Relaxed point defects in HfN (Fm-3m)

Each is one defect in a periodic cell, named by the atoms that it adds and removes. Nearby atoms may have rearranged, and its site needn't be the most stable one. Unless it was free, the lattice is the bulk crystal's, which may come from another functional.

One interstitial H atom (HHf16N16), relaxed in r2SCAN with the lattice free:
33
Lattice="-4.539 4.539 4.539 -4.539 -4.539 4.539 4.539 -4.539 4.539" pbc="T T T"
N -0.026 -0.023 2.231
Hf -2.32 -2.317 4.504
N -0.054 -2.304 4.517
Hf 2.225 -2.294 4.527
N -2.307 -0.051 4.517
Hf -0.035 -0.032 4.51
Hf -2.297 2.228 4.527
N -0.118 -0.115 6.706
Hf -2.297 -4.571 6.805
N -0.026 -4.59 6.798
Hf 2.242 -4.555 6.789
Hf -4.574 -2.294 6.805
N -2.307 -2.304 6.77
Hf -0.035 -2.311 6.789
N 2.232 -2.275 6.798
N -4.593 -0.023 6.798
Hf -2.314 -0.032 6.789
Hf -4.558 2.245 6.789
N -2.278 2.235 6.798
Hf -2.297 -2.294 9.049
Hf -0.012 -0.009 9.043
N -0.118 -6.75 9.149
N -2.307 -4.562 9.085
Hf -0.035 -4.555 9.066
N -4.565 -2.304 9.085
N -0.026 -2.275 9.056
N -6.753 -0.115 9.149
Hf -4.558 -0.032 9.066
N -2.278 -0.023 9.056
N -2.214 -2.211 11.245
Hf -2.32 -4.548 11.351
Hf -4.551 -2.317 11.351
H -3.436 -3.433 12.466
